Relaxed surfaces of Eu2CuH6 (Fm-3m)

Miller indices refer to the conventional cell with roughly a = 7.3 Å. A slab's termination, or an adsorbate's site, needn't be the most stable one. Unless it was free, the lattice is the bulk crystal's, which may come from another functional.

A (111) slab (6 Cu, 12 Eu and 36 H atoms), relaxed in r2SCAN:
54
Lattice="5.1054 0 0 0 8.878 0 0 0 25.902" pbc="T T F"
H 2.553 0.012 7.844
H 1.271 2.242 7.847
H 3.834 2.242 7.847
H 0 4.451 7.844
H 1.282 6.681 7.847
H 3.824 6.681 7.847
Eu 0 0.023 7.874
Eu 2.553 4.462 7.874
Cu 2.553 1.503 8.695
Cu 0 5.942 8.695
H 1.342 0.808 9.785
H 3.764 0.808 9.785
H 2.553 2.92 9.793
Eu 0 2.993 9.819
H 1.211 5.247 9.785
H 3.894 5.247 9.785
H 0 7.359 9.793
Eu 2.553 7.432 9.819
Eu 2.553 1.521 11.899
Eu 0 5.96 11.899
H 0 1.583 11.957
H 1.217 3.706 11.958
H 3.888 3.706 11.958
H 2.553 6.022 11.957
H 1.335 8.145 11.958
H 3.77 8.145 11.958
Cu 0 3.006 12.951
Cu 2.553 7.445 12.951
H 1.217 2.306 13.944
H 3.888 2.306 13.944
H 0 4.429 13.945
H 1.335 6.745 13.944
H 3.77 6.745 13.944
H 2.553 8.868 13.945
Eu 0 0.052 14.003
Eu 2.553 4.491 14.003
H 1.211 0.765 16.117
H 3.894 0.765 16.117
Eu 0 3.019 16.083
H 2.553 3.092 16.109
H 1.342 5.204 16.117
H 3.764 5.204 16.117
H 0 7.531 16.109
Eu 2.553 7.458 16.083
Cu 0 0.07 17.207
Cu 2.553 4.509 17.207
Eu 2.553 1.55 18.028
Eu 0 5.989 18.028
H 0 1.561 18.058
H 1.271 3.771 18.055
H 3.834 3.771 18.055
H 2.553 6 18.058
H 1.282 8.21 18.055
H 3.824 8.21 18.055

A (110) slab (6 Cu, 12 Eu and 36 H atoms), relaxed in r2SCAN:
54
Lattice="5.1054 0 0 0 7.2631 0 0 0 30.8905" pbc="T T F"
H 2.482 3.632 7.736
H 1.324 0 8.062
Eu 2.487 1.837 9.038
Eu 2.487 5.427 9.038
H 5.035 1.647 9.117
H 5.035 5.616 9.117
Cu 0.084 0 9.22
H 3.796 0 10.111
H 1.266 3.632 10.357
H 3.725 3.632 10.387
H 1.181 0 10.468
Eu 5.049 1.838 11.626
H 2.51 1.892 11.611
Cu 2.499 3.632 11.606
H 2.51 5.372 11.611
Eu 5.049 5.425 11.626
H 1.263 3.632 12.814
H 3.85 0 12.945
H 3.698 3.632 12.867
H 1.187 0 12.979
Cu 5.061 0 14.172
H 5.053 1.745 14.176
Eu 2.505 1.817 14.166
Eu 2.505 5.446 14.166
H 5.053 5.518 14.176
H 1.159 0 15.394
H 3.839 0 15.392
H 1.286 3.632 15.498
H 3.712 3.632 15.497
Eu 5.058 1.814 16.725
H 2.5 1.887 16.715
Cu 2.508 3.632 16.718
H 2.5 5.377 16.715
Eu 5.058 5.449 16.725
H 1.298 3.631 17.945
H 3.74 3.632 17.911
H 1.145 0 18.023
H 3.816 0 18.077
Cu 5.052 0 19.285
H 5.063 1.74 19.279
Eu 2.497 1.794 19.264
Eu 2.497 5.469 19.264
H 5.063 5.523 19.279
H 3.733 3.632 20.423
H 1.172 0 20.503
H 3.819 0 20.534
H 1.243 3.631 20.779
Cu 2.637 3.632 21.67
H 2.483 1.984 21.774
H 2.482 5.279 21.774
Eu 5.04 1.795 21.852
Eu 5.04 5.468 21.852
H 3.877 3.632 22.829
H 5.034 0 23.155

A (311) slab (10 Cu, 20 Eu and 60 H atoms), relaxed in r2SCAN:
90
Lattice="8.878 0 0 -3.006 9.7902 0 0 0 25.4077" pbc="T T F"
H 7.203 4.845 7.371
H 5.7 9.74 7.371
Eu 7.33 2.2 7.86
Eu 5.827 7.095 7.86
H 3.117 2.093 7.985
H 2.257 4.846 8
H 1.614 6.988 7.985
H 0.754 9.741 8
Cu 4.402 1.315 8.552
Cu 2.899 6.21 8.552
H 0.684 2.866 8.783
H -0.819 7.761 8.783
Eu 1.556 0.455 8.933
H 5.795 0.564 8.868
H 5.141 2.709 8.88
Eu 0.053 5.351 8.933
H 4.292 5.459 8.868
H 3.638 7.604 8.88
Eu 2.991 3.56 9.937
Eu 1.488 8.455 9.937
H 8.183 1.176 9.953
H 7.466 3.512 9.955
H 6.68 6.071 9.953
H 5.963 8.408 9.955
H 3.759 1.12 10.1
H 2.256 6.015 10.1
Cu -0.001 2.658 10.524
Cu -1.504 7.553 10.524
H 1.44 1.821 10.992
H 0.727 4.146 10.99
H -0.063 6.716 10.992
H -0.776 9.041 10.99
Eu 5.946 1.777 11.123
H 5.121 4.202 11.12
Eu 4.443 6.672 11.123
H 3.618 9.098 11.12
H -0.675 2.453 12.102
H -2.178 7.348 12.102
H 3.73 2.508 12.205
H 3.012 4.844 12.203
Eu -1.485 4.882 12.162
H 2.227 7.403 12.205
H 1.509 9.739 12.203
Eu -2.988 9.777 12.162
Cu 4.439 3.994 12.704
Cu 2.936 8.889 12.704
H 6.651 0.585 13.203
Eu 1.485 3.105 13.246
H 5.866 3.144 13.205
H 5.148 5.48 13.203
Eu -0.018 8 13.246
H 4.363 8.039 13.205
H 2.178 0.639 13.306
H 0.675 5.534 13.306
Eu 4.435 1.316 14.285
H 3.757 3.785 14.288
Eu 2.932 6.211 14.285
H 2.254 8.68 14.288
H 0.063 1.271 14.416
H -0.727 3.841 14.418
H -1.44 6.167 14.416
H -2.23 8.736 14.418
Cu 1.504 0.434 14.884
Cu 0.001 5.33 14.884
H 6.622 1.972 15.308
H 5.119 6.868 15.308
H 2.198 1.916 15.455
Eu 5.887 4.427 15.471
H 1.412 4.475 15.453
H 0.695 6.811 15.455
Eu 4.384 9.322 15.471
H -0.091 9.37 15.453
H 5.24 0.383 16.528
H 4.586 2.528 16.54
Eu -0.053 2.637 16.475
H 3.737 5.278 16.528
H 3.083 7.423 16.54
Eu -1.556 7.532 16.475
H 0.819 0.226 16.625
H -0.684 5.121 16.625
Cu 5.979 1.778 16.855
Cu 4.476 6.673 16.855
H 7.264 0.999 17.423
H 6.621 3.141 17.408
H 5.761 5.895 17.423
H 5.118 8.036 17.408
Eu 3.051 0.892 17.548
Eu 1.548 5.787 17.548
H 1.675 3.142 18.037
H 0.172 8.037 18.037

A (211) slab (8 Cu, 16 Eu and 48 H atoms, net moment 0.3 μB), relaxed in r2SCAN:
72
Lattice="5.1054 0 0 0 12.5306 0 0 0 27.231" pbc="T T F"
H 1.438 9.419 7.918
H 3.668 9.419 7.918
H 0 4.639 8.106
Eu 2.553 5.408 8.503
H 0 11.428 8.536
Cu 2.553 8.525 8.647
Eu 2.553 11.516 8.554
H 1.43 7.482 9.151
H 3.676 7.482 9.151
H 1.285 1.011 9.278
H 3.82 1.011 9.278
H 2.553 3.315 9.774
Cu 0 0.032 9.867
Eu 0 3.099 9.93
Eu 0 9.406 9.916
H 2.553 9.47 10.048
H 1.21 11.556 10.634
H 3.896 11.556 10.634
H 1.338 5.266 10.666
H 3.767 5.266 10.666
H 0 0.998 11.328
Eu 2.553 1.093 11.382
Cu 2.553 4.246 11.367
H 0 7.421 11.481
Eu 2.553 7.378 11.496
H 1.334 3.225 12.032
H 3.772 3.225 12.032
H 1.224 9.412 12.212
H 3.881 9.412 12.212
H 2.553 5.219 12.846
Eu 0 11.535 12.849
Eu 0 5.281 12.873
Cu 0 8.426 12.914
H 2.553 11.6 12.911
H 1.335 1.074 13.616
H 3.771 1.074 13.616
H 1.218 7.42 13.615
H 3.887 7.42 13.615
Cu 2.553 0.068 14.317
H 0 9.424 14.32
Eu 2.553 3.214 14.358
H 0 3.276 14.385
Eu 2.553 9.49 14.382
H 1.329 11.613 15.019
H 3.777 11.613 15.019
H 1.219 5.27 15.199
H 3.887 5.27 15.199
Eu 0 1.116 15.735
H 2.553 1.073 15.75
Eu 0 7.402 15.849
Cu 0 4.248 15.864
H 2.553 7.497 15.903
H 1.214 3.228 16.565
H 3.891 3.228 16.565
H 1.343 9.469 16.597
H 3.763 9.469 16.597
H 0 11.554 17.183
Eu 2.553 5.396 17.301
Eu 2.553 11.619 17.315
Cu 2.553 8.462 17.364
H 0 5.179 17.457
H 1.268 7.484 17.953
H 3.838 7.484 17.953
H 1.123 1.012 18.08
H 3.982 1.012 18.08
Cu 0 12.5 18.584
Eu 0 3.087 18.728
Eu 0 9.508 18.677
H 2.553 9.597 18.695
H 2.553 3.855 19.125
H 1.115 11.606 19.313
H 3.99 11.606 19.313

A (211) slab (8 Cu, 16 Eu and 48 H atoms), relaxed in r2SCAN with the first 27 atoms held:
72
Lattice="5.1054 0 0 0 12.5306 0 0 0 28.0039" pbc="T T F"
H 2.553 9.404 12.108
Cu 0 0.05 12.169
Eu 0 3.182 12.169
H 2.553 3.225 12.23
Eu 0 9.448 12.169
H 1.333 5.228 12.942
H 3.772 5.228 12.942
H 1.219 11.587 12.876
H 3.886 11.587 12.876
H 0 1.059 13.588
Eu 2.553 1.102 13.649
Cu 2.553 4.235 13.649
Eu 2.553 7.367 13.649
H 0 7.411 13.709
H 1.333 3.241 14.355
H 3.772 3.241 14.355
H 1.219 9.413 14.421
H 3.886 9.413 14.421
H 2.553 5.244 15.068
Eu 0 5.287 15.128
Cu 0 8.42 15.128
Eu 0 11.553 15.128
H 2.553 11.596 15.189
H 1.219 7.426 15.835
H 3.886 7.426 15.835
H 1.333 1.068 15.901
H 3.772 1.068 15.901
H 0 2.408 7.279
Eu 2.553 3.183 7.823
H 1.256 5.181 8.516
H 3.85 5.181 8.516
H 2.553 0.777 8.801
Eu 0 1.146 9.303
Cu 0 4.374 9.304
H 2.553 7.308 9.308
Eu 0 7.358 9.309
H 1.177 3.189 9.825
H 3.928 3.189 9.825
H 1.265 9.4 10.055
H 3.84 9.4 10.055
Cu 2.553 8.421 10.623
H 0 11.602 10.628
H 0 5.283 10.693
Eu 2.553 5.289 10.699
Eu 2.553 11.474 10.746
H 1.23 1.047 11.442
H 3.876 1.047 11.442
H 1.339 7.401 11.409
H 3.767 7.401 11.409
Cu 2.553 0.054 16.632
H 0 3.195 16.644
Eu 2.553 3.171 16.585
H 0 9.414 16.593
Eu 2.553 9.518 16.705
H 1.26 11.626 17.202
H 3.846 11.626 17.202
H 1.208 5.174 17.364
H 3.897 5.174 17.364
Eu 0 1.094 18.011
H 2.553 1.135 17.956
H 2.553 7.209 17.992
Cu 0 4.168 18.116
Eu 0 7.335 18.093
H 1.267 3.183 18.706
H 3.839 3.183 18.706
H 1.452 9.172 18.947
H 3.654 9.172 18.947
Eu 2.553 5.192 19.449
Cu 2.553 8.182 19.424
H 0 5.318 19.472
H 1.467 7.329 20.143
H 3.638 7.329 20.143

A (210) slab (8 Cu, 16 Eu and 48 H atoms, net moment 0.4 μB), relaxed in r2SCAN:
72
Lattice="7.2202 0 0 3.6101 8.1109 0 0 0 28.3911" pbc="T T F"
Eu 5.235 2.586 8.02
H 7.287 6.578 7.972
H 3.932 4.65 8.108
H 5.295 0.106 8.417
H 7.038 4.173 8.576
H 5.713 8.089 8.628
Cu 7.337 8.036 8.717
Eu 9.101 5.599 9.275
H 3.713 1.436 9.402
H 7.03 1.763 9.453
Eu 5.531 5.824 9.471
Cu 7.216 3.319 10.164
H 1.705 3.353 10.24
H 5.455 3.39 10.222
H 3.626 7.3 10.154
H 7.392 7.308 10.223
Eu 1.793 0.972 10.843
Eu 5.462 0.83 11.036
H 7.226 4.866 10.959
H 3.648 5.003 10.99
H 7.2 2.564 11.748
H 3.624 2.435 11.835
Cu 3.61 6.537 11.777
H 9.123 6.523 11.785
H 5.349 6.557 11.799
H 3.624 8.096 12.515
H 3.624 0.117 12.636
Eu 5.405 4.106 12.597
Eu 9.011 4.123 12.581
H 3.62 5.787 13.337
H 1.879 1.694 13.361
Cu 3.593 1.674 13.372
H 5.334 1.687 13.395
H 7.233 5.688 13.47
H 3.608 3.238 14.145
H 7.223 3.381 14.246
Eu 5.417 7.378 14.154
Eu 9.023 7.352 14.237
H 3.598 0.931 14.921
H 5.496 4.932 14.997
Cu 7.237 4.945 15.019
H 8.951 4.925 15.03
H 7.21 0.832 15.054
Eu 1.819 2.496 15.81
Eu 5.426 2.513 15.794
H 7.207 6.502 15.755
H 3.597 6.634 15.876
H 1.707 0.096 16.606
H 5.481 0.062 16.592
Cu 7.22 0.082 16.614
H 3.63 4.055 16.643
H 7.207 4.184 16.556
H 7.182 1.616 17.401
H 3.605 1.753 17.432
Eu 5.368 5.789 17.355
Eu 9.037 5.647 17.548
H 5.376 3.229 18.169
H 1.905 3.266 18.151
Cu 3.614 3.3 18.227
H 3.594 7.43 18.237
H 7.048 7.422 18.168
Eu 5.299 0.795 18.92
H 3.8 4.856 18.938
H 7.117 5.183 18.989
Eu 1.729 1.02 19.116
Cu 7.104 6.694 19.675
H 3.792 2.446 19.815
H 8.728 6.641 19.763
H 5.535 6.513 19.975
H 6.898 1.969 20.283
H 3.544 0.041 20.419
Eu 5.595 4.033 20.371

A (310) slab (10 Cu, 20 Eu and 60 H atoms), relaxed in r2SCAN:
90
Lattice="7.2631 0 0 0 11.4161 0 0 0 27.0293" pbc="T T F"
H 0.001 10.933 7.175
H 3.634 10.87 7.182
H 2.098 5.365 8.313
H 5.17 5.366 8.314
Eu 1.824 11.384 8.324
Eu 5.443 11.385 8.324
H 3.633 1.885 8.572
H 0.001 1.96 8.565
Cu 3.633 5.626 8.652
H 3.633 7.226 9.077
H 0 7.703 9.1
Eu 1.828 3.382 9.575
Eu 5.437 3.382 9.576
H 1.628 9.282 9.595
H 5.636 9.283 9.596
Cu 0 9.181 9.733
H 3.632 4.9 10.143
H 0.001 5.08 10.053
H 0.002 10.765 10.069
H 3.633 10.934 10.123
Eu 1.802 6.882 10.471
Eu 5.463 6.882 10.471
H 1.938 1.107 10.621
H 5.327 1.107 10.622
Cu 3.632 1.07 10.814
H 3.632 2.728 11.148
H 0.001 2.914 11.294
H 0 8.637 11.321
H 3.632 8.592 11.28
H 1.727 4.532 11.783
H 5.537 4.532 11.784
Cu 0 4.575 11.786
Eu 1.823 10.283 11.857
Eu 5.44 10.283 11.857
H 0 6.176 12.327
H 3.632 6.346 12.313
H 3.632 0.586 12.419
H 0 0.542 12.515
H 1.906 7.991 12.914
Cu 3.632 7.953 12.858
H 5.358 7.991 12.914
Eu 1.807 2.282 13.009
Eu 5.456 2.282 13.009
H 0 4.041 13.478
H 3.632 9.622 13.451
H 3.631 3.95 13.551
H 0 9.785 13.579
Eu 1.824 5.71 14.02
Eu 5.439 5.709 14.02
H 1.726 0 14.115
H 5.537 0.001 14.115
Cu 0 0.039 14.171
H 3.632 7.449 14.515
H 0 7.405 14.61
H 0 1.645 14.717
H 3.632 1.815 14.702
Cu 3.631 3.416 15.244
H 1.905 3.459 15.246
H 5.357 3.459 15.245
Eu 1.808 9.124 15.172
Eu 5.454 9.124 15.172
H 3.631 5.077 15.735
H -0.001 10.816 15.749
H 3.632 10.77 15.708
H -0.001 5.264 15.881
Cu -0.001 6.921 16.216
H 1.694 6.885 16.408
H 5.568 6.884 16.407
Eu 1.83 1.109 16.559
Eu 5.431 1.109 16.558
H -0.001 3.092 16.887
H 7.262 8.473 16.907
H 3.631 2.911 16.977
H 3.63 8.642 16.96
Cu 3.631 10.226 17.296
H 2.004 10.125 17.434
H 5.258 10.124 17.434
Eu 1.804 4.609 17.455
Eu 5.457 4.61 17.454
H 3.631 0.288 17.929
H 7.262 0.765 17.952
Cu 7.261 2.365 18.377
H 3.631 6.031 18.464
H 7.262 6.106 18.457
H 1.534 2.626 18.717
H 5.725 2.625 18.715
Eu 1.808 8.023 18.706
Eu 5.452 8.022 18.705
H 7.261 8.537 19.847
H 3.63 8.474 19.855

A (100) slab (4 Cu, 8 Eu and 24 H atoms), relaxed in r2SCAN with the first 18 atoms held:
36
Lattice="5.1054 0 0 0 5.1054 0 0 0 28.2449" pbc="T T F"
H 0 0 11.362
Eu 2.553 0 11.436
Eu 0 2.553 11.436
H 2.553 2.553 11.51
H 1.333 1.333 13.252
H 3.772 1.333 13.252
Cu 2.553 2.553 13.252
H 1.333 3.772 13.252
H 3.772 3.772 13.252
H 2.553 2.553 14.993
H 0 0 15.142
Eu 2.553 0 15.068
Eu 0 2.553 15.068
Cu 0 0 16.883
H 1.219 1.219 16.883
H 3.886 1.219 16.883
H 1.219 3.886 16.883
H 3.886 3.886 16.883
H 0 0 6.982
H 2.553 2.553 7.161
Eu 2.553 0 7.792
Eu 0 2.553 7.792
H 1.201 1.201 9.409
H 3.904 1.201 9.409
H 1.201 3.904 9.409
H 3.904 3.904 9.409
Cu 0 0 9.736
H 2.553 2.553 18.541
H 0 0 18.701
Eu 2.553 0 18.717
Eu 0 2.553 18.717
Cu 2.553 2.553 20.29
H 1.47 1.47 20.433
H 3.635 1.47 20.433
H 1.47 3.635 20.433
H 3.635 3.635 20.433
